Relaxed structures from a DFT study of CH2CH adsorbed on Rh(211)

They can include metastable forms and reference structures, such as a clean host or a free molecule. Learned potentials proposed many of the starting structures, and made any amorphous part.

A slab (C2H3Rh72), relaxed in rev-vdW-DF2 with the first 36 atoms held:
77
Lattice="10.4379 0 0 -2.0876 10.227 0 0 0 25" pbc="T T F"
Rh 9.394 0.852 6
Rh 7.307 2.557 6
Rh 5.219 4.261 6
Rh 3.131 5.966 6
Rh 1.044 7.67 6
Rh -1.044 9.375 6
Rh 3.479 0 6.778
Rh 1.392 1.704 6.778
Rh -0.696 3.409 6.778
Rh 7.654 5.114 6.778
Rh 5.567 6.818 6.778
Rh 3.479 8.523 6.778
Rh 5.915 0.852 7.556
Rh 3.827 2.557 7.556
Rh 1.74 4.261 7.556
Rh -0.348 5.966 7.556
Rh 8.002 7.67 7.556
Rh 5.915 9.375 7.556
Rh 0 0 8.334
Rh 8.35 1.704 8.334
Rh 6.263 3.409 8.334
Rh 4.175 5.114 8.334
Rh 2.088 6.818 8.334
Rh 0 8.523 8.334
Rh 2.436 0.852 9.112
Rh 0.348 2.557 9.112
Rh 8.698 4.261 9.112
Rh 6.611 5.966 9.112
Rh 4.523 7.67 9.112
Rh 2.436 9.375 9.112
Rh 6.959 0 9.89
Rh 4.871 1.704 9.89
Rh 2.783 3.409 9.89
Rh 0.696 5.114 9.89
Rh -1.392 6.818 9.89
Rh 6.959 8.523 9.89
Rh 9.382 0.837 10.655
Rh 7.297 2.542 10.653
Rh 5.207 4.25 10.659
Rh 3.115 5.953 10.657
Rh 1.031 7.656 10.655
Rh -1.056 9.362 10.658
Rh 1.375 1.683 11.4
Rh 9.727 3.385 11.397
Rh 7.636 5.088 11.402
Rh 5.545 6.799 11.398
Rh 3.457 8.503 11.397
Rh 1.372 10.207 11.401
Rh 5.919 0.855 12.17
Rh 3.835 2.557 12.189
Rh 1.748 4.251 12.197
Rh -0.342 5.958 12.183
Rh 7.999 7.67 12.178
Rh 5.905 9.379 12.182
Rh 10.433 -0.001 13.043
Rh 8.345 1.706 13.036
Rh 6.261 3.399 13.034
Rh 4.175 5.117 13.026
Rh 2.088 6.825 13.04
Rh -0.004 8.518 13.039
Rh 2.407 0.824 13.689
Rh 0.327 2.547 13.697
Rh 8.691 4.254 13.697
Rh 6.601 5.965 13.696
Rh 4.515 7.67 13.696
Rh 2.425 9.374 13.697
Rh 0.657 5.075 14.418
Rh 9.007 6.776 14.414
Rh 6.918 8.483 14.416
Rh 4.825 10.205 14.418
Rh 4.825 1.663 14.496
Rh 2.739 3.408 14.486
C 3.824 2.433 16.04
H 4.579 4.49 16.044
C 3.788 3.802 16.36
H 3.273 1.709 16.657
H 3.175 4.151 17.2

A slab (C2H3Rh72), relaxed in rev-vdW-DF2 with the first 36 atoms held:
77
Lattice="10.4379 0 0 -2.0876 10.227 0 0 0 25" pbc="T T F"
Rh 9.394 0.852 6
Rh 7.307 2.557 6
Rh 5.219 4.261 6
Rh 3.131 5.966 6
Rh 1.044 7.67 6
Rh -1.044 9.375 6
Rh 3.479 0 6.778
Rh 1.392 1.704 6.778
Rh -0.696 3.409 6.778
Rh 7.654 5.114 6.778
Rh 5.567 6.818 6.778
Rh 3.479 8.523 6.778
Rh 5.915 0.852 7.556
Rh 3.827 2.557 7.556
Rh 1.74 4.261 7.556
Rh -0.348 5.966 7.556
Rh 8.002 7.67 7.556
Rh 5.915 9.375 7.556
Rh 0 0 8.334
Rh 8.35 1.704 8.334
Rh 6.263 3.409 8.334
Rh 4.175 5.114 8.334
Rh 2.088 6.818 8.334
Rh 0 8.523 8.334
Rh 2.436 0.852 9.112
Rh 0.348 2.557 9.112
Rh 8.698 4.261 9.112
Rh 6.611 5.966 9.112
Rh 4.523 7.67 9.112
Rh 2.436 9.375 9.112
Rh 6.959 0 9.89
Rh 4.871 1.704 9.89
Rh 2.783 3.409 9.89
Rh 0.696 5.114 9.89
Rh -1.392 6.818 9.89
Rh 6.959 8.523 9.89
Rh 9.383 0.838 10.657
Rh 7.294 2.54 10.658
Rh 5.21 4.244 10.658
Rh 3.122 5.952 10.657
Rh 1.031 7.658 10.652
Rh -1.056 9.36 10.656
Rh 1.376 1.682 11.397
Rh 9.727 3.386 11.4
Rh 7.638 5.086 11.4
Rh 5.554 6.796 11.396
Rh 3.457 8.5 11.398
Rh 1.37 10.207 11.397
Rh 5.904 0.857 12.186
Rh 3.813 2.565 12.205
Rh 1.735 4.266 12.186
Rh -0.348 5.97 12.173
Rh 8.008 7.661 12.181
Rh 5.914 9.373 12.178
Rh 8.35 1.702 13.043
Rh 6.261 3.408 13.041
Rh 4.182 5.119 13.023
Rh 2.081 6.813 13.028
Rh 0 8.513 13.038
Rh 8.349 10.223 13.044
Rh 2.427 0.82 13.69
Rh 0.332 2.53 13.686
Rh 8.698 4.249 13.702
Rh 6.608 5.957 13.697
Rh 4.521 7.662 13.694
Rh 2.431 9.361 13.696
Rh 4.834 1.651 14.42
Rh 9.025 6.766 14.419
Rh 6.926 8.476 14.415
Rh 4.838 10.182 14.414
Rh 2.787 3.368 14.486
Rh 0.676 5.067 14.486
C 1.962 4.671 15.955
H 2.598 5.516 16.258
H 1.279 2.692 16.595
C 2.095 3.419 16.578
H 2.86 3.274 17.349

A slab (C2H3Rh72), relaxed in rev-vdW-DF2 with the first 36 atoms held:
77
Lattice="10.4379 0 0 -2.0876 10.227 0 0 0 25" pbc="T T F"
Rh 9.394 0.852 6
Rh 7.307 2.557 6
Rh 5.219 4.261 6
Rh 3.131 5.966 6
Rh 1.044 7.67 6
Rh -1.044 9.375 6
Rh 3.479 0 6.778
Rh 1.392 1.704 6.778
Rh -0.696 3.409 6.778
Rh 7.654 5.114 6.778
Rh 5.567 6.818 6.778
Rh 3.479 8.523 6.778
Rh 5.915 0.852 7.556
Rh 3.827 2.557 7.556
Rh 1.74 4.261 7.556
Rh -0.348 5.966 7.556
Rh 8.002 7.67 7.556
Rh 5.915 9.375 7.556
Rh 0 0 8.334
Rh 8.35 1.704 8.334
Rh 6.263 3.409 8.334
Rh 4.175 5.114 8.334
Rh 2.088 6.818 8.334
Rh 0 8.523 8.334
Rh 2.436 0.852 9.112
Rh 0.348 2.557 9.112
Rh 8.698 4.261 9.112
Rh 6.611 5.966 9.112
Rh 4.523 7.67 9.112
Rh 2.436 9.375 9.112
Rh 6.959 0 9.89
Rh 4.871 1.704 9.89
Rh 2.783 3.409 9.89
Rh 0.696 5.114 9.89
Rh -1.392 6.818 9.89
Rh 6.959 8.523 9.89
Rh 7.297 2.545 10.646
Rh 1.036 7.655 10.643
Rh 9.385 0.832 10.663
Rh 5.205 4.244 10.655
Rh 3.121 5.947 10.655
Rh -1.063 9.364 10.655
Rh 1.358 1.666 11.416
Rh 9.721 3.385 11.395
Rh 7.636 5.093 11.397
Rh 5.549 6.792 11.404
Rh 3.465 8.497 11.396
Rh 1.372 10.206 11.395
Rh 5.921 0.855 12.173
Rh 3.822 2.554 12.178
Rh 1.736 4.26 12.177
Rh -0.35 5.977 12.175
Rh 8.001 7.67 12.181
Rh 5.914 9.37 12.176
Rh 8.355 1.704 13.021
Rh 6.271 3.394 13.034
Rh 4.178 5.114 13.036
Rh 2.078 6.816 13.028
Rh 0.019 8.533 12.982
Rh 0.024 0.024 13.223
Rh 2.467 0.863 13.71
Rh 0.342 2.59 13.705
Rh 8.689 4.277 13.693
Rh 6.588 5.912 13.695
Rh 4.507 7.657 13.698
Rh 2.441 9.366 13.691
Rh 4.852 1.667 14.415
Rh 2.758 3.389 14.417
Rh 0.661 5.088 14.415
Rh 4.823 10.187 14.409
Rh 9.033 6.771 14.469
Rh 6.874 8.45 14.462
C 8.209 9.862 15.193
H -0.7 8.326 15.483
H 9.908 0.429 15.844
C -1.763 8.635 15.769
H 8.47 8.443 16.831

A slab (C2H3Rh72), relaxed in rev-vdW-DF2 with the first 36 atoms held:
77
Lattice="10.4379 0 0 -2.0876 10.227 0 0 0 25" pbc="T T F"
Rh 9.394 0.852 6
Rh 7.307 2.557 6
Rh 5.219 4.261 6
Rh 3.131 5.966 6
Rh 1.044 7.67 6
Rh -1.044 9.375 6
Rh 3.479 0 6.778
Rh 1.392 1.704 6.778
Rh -0.696 3.409 6.778
Rh 7.654 5.114 6.778
Rh 5.567 6.818 6.778
Rh 3.479 8.523 6.778
Rh 5.915 0.852 7.556
Rh 3.827 2.557 7.556
Rh 1.74 4.261 7.556
Rh -0.348 5.966 7.556
Rh 8.002 7.67 7.556
Rh 5.915 9.375 7.556
Rh 0 0 8.334
Rh 8.35 1.704 8.334
Rh 6.263 3.409 8.334
Rh 4.175 5.114 8.334
Rh 2.088 6.818 8.334
Rh 0 8.523 8.334
Rh 2.436 0.852 9.112
Rh 0.348 2.557 9.112
Rh 8.698 4.261 9.112
Rh 6.611 5.966 9.112
Rh 4.523 7.67 9.112
Rh 2.436 9.375 9.112
Rh 6.959 0 9.89
Rh 4.871 1.704 9.89
Rh 2.783 3.409 9.89
Rh 0.696 5.114 9.89
Rh -1.392 6.818 9.89
Rh 6.959 8.523 9.89
Rh 9.379 0.842 10.646
Rh 5.209 4.251 10.648
Rh 1.035 7.653 10.645
Rh 7.293 2.545 10.652
Rh 3.121 5.951 10.652
Rh -1.054 9.36 10.657
Rh 1.368 1.678 11.395
Rh 9.721 3.389 11.393
Rh 7.634 5.089 11.395
Rh 5.546 6.795 11.399
Rh 3.463 8.497 11.395
Rh 1.369 10.195 11.398
Rh 5.92 0.849 12.176
Rh 3.81 2.533 12.193
Rh 1.735 4.265 12.176
Rh -0.354 5.981 12.184
Rh 7.991 7.656 12.173
Rh 5.929 9.372 12.177
Rh 8.358 1.698 13.028
Rh 6.261 3.408 13.03
Rh 4.173 5.114 13.03
Rh 2.067 6.827 13.023
Rh -0.004 0.015 13.107
Rh 0.006 8.527 13.135
Rh 0.328 2.595 13.698
Rh 8.683 4.249 13.686
Rh 6.577 5.934 13.689
Rh 4.5 7.652 13.694
Rh 2.484 9.362 13.704
Rh 2.477 0.905 13.774
Rh 4.891 1.681 14.418
Rh 2.761 3.419 14.418
Rh 0.66 5.078 14.414
Rh 4.861 10.176 14.414
Rh 8.999 6.707 14.478
Rh 6.929 8.454 14.457
C -0.91 9.562 14.636
H 1.793 0.12 15.287
C -1.728 8.742 15.552
H -1.14 7.829 15.982
H 8.345 9.242 16.468

A slab (C2H3Rh72), relaxed in rev-vdW-DF2 with the first 36 atoms held:
77
Lattice="10.4379 0 0 -2.0876 10.227 0 0 0 25" pbc="T T F"
Rh 9.394 0.852 6
Rh 7.307 2.557 6
Rh 5.219 4.261 6
Rh 3.131 5.966 6
Rh 1.044 7.67 6
Rh -1.044 9.375 6
Rh 3.479 0 6.778
Rh 1.392 1.704 6.778
Rh -0.696 3.409 6.778
Rh 7.654 5.114 6.778
Rh 5.567 6.818 6.778
Rh 3.479 8.523 6.778
Rh 5.915 0.852 7.556
Rh 3.827 2.557 7.556
Rh 1.74 4.261 7.556
Rh -0.348 5.966 7.556
Rh 8.002 7.67 7.556
Rh 5.915 9.375 7.556
Rh 0 0 8.334
Rh 8.35 1.704 8.334
Rh 6.263 3.409 8.334
Rh 4.175 5.114 8.334
Rh 2.088 6.818 8.334
Rh 0 8.523 8.334
Rh 2.436 0.852 9.112
Rh 0.348 2.557 9.112
Rh 8.698 4.261 9.112
Rh 6.611 5.966 9.112
Rh 4.523 7.67 9.112
Rh 2.436 9.375 9.112
Rh 6.959 0 9.89
Rh 4.871 1.704 9.89
Rh 2.783 3.409 9.89
Rh 0.696 5.114 9.89
Rh -1.392 6.818 9.89
Rh 6.959 8.523 9.89
Rh 3.129 5.962 10.645
Rh 9.386 0.842 10.655
Rh 7.293 2.547 10.651
Rh 5.208 4.248 10.653
Rh 1.033 7.657 10.653
Rh -1.051 9.36 10.651
Rh 1.366 1.681 11.409
Rh 9.724 3.379 11.409
Rh 7.638 5.088 11.398
Rh 5.547 6.793 11.399
Rh 3.459 8.498 11.399
Rh 1.371 10.206 11.398
Rh 5.916 0.849 12.172
Rh 3.826 2.559 12.174
Rh 1.734 4.255 12.176
Rh -0.345 5.965 12.174
Rh 7.999 7.671 12.172
Rh 5.901 9.358 12.17
Rh 6.274 3.399 13.032
Rh 4.171 5.106 13.031
Rh 2.082 6.813 13.031
Rh -0.012 8.532 13.032
Rh 8.351 1.691 13.105
Rh 8.337 10.225 13.104
Rh 2.459 0.843 13.699
Rh 8.685 4.282 13.699
Rh 6.597 5.956 13.696
Rh 4.495 7.635 13.704
Rh 2.429 9.36 13.696
Rh 0.365 2.577 13.797
Rh 4.841 1.666 14.41
Rh 2.779 3.376 14.417
Rh 0.665 5.102 14.417
Rh 9.015 6.781 14.41
Rh 6.908 8.427 14.439
Rh 4.788 10.158 14.439
C 9.28 0.713 14.658
H 6.533 10.131 15.317
C 10.031 1.63 15.523
H 0.408 1.182 16.11
H 9.43 2.34 16.112
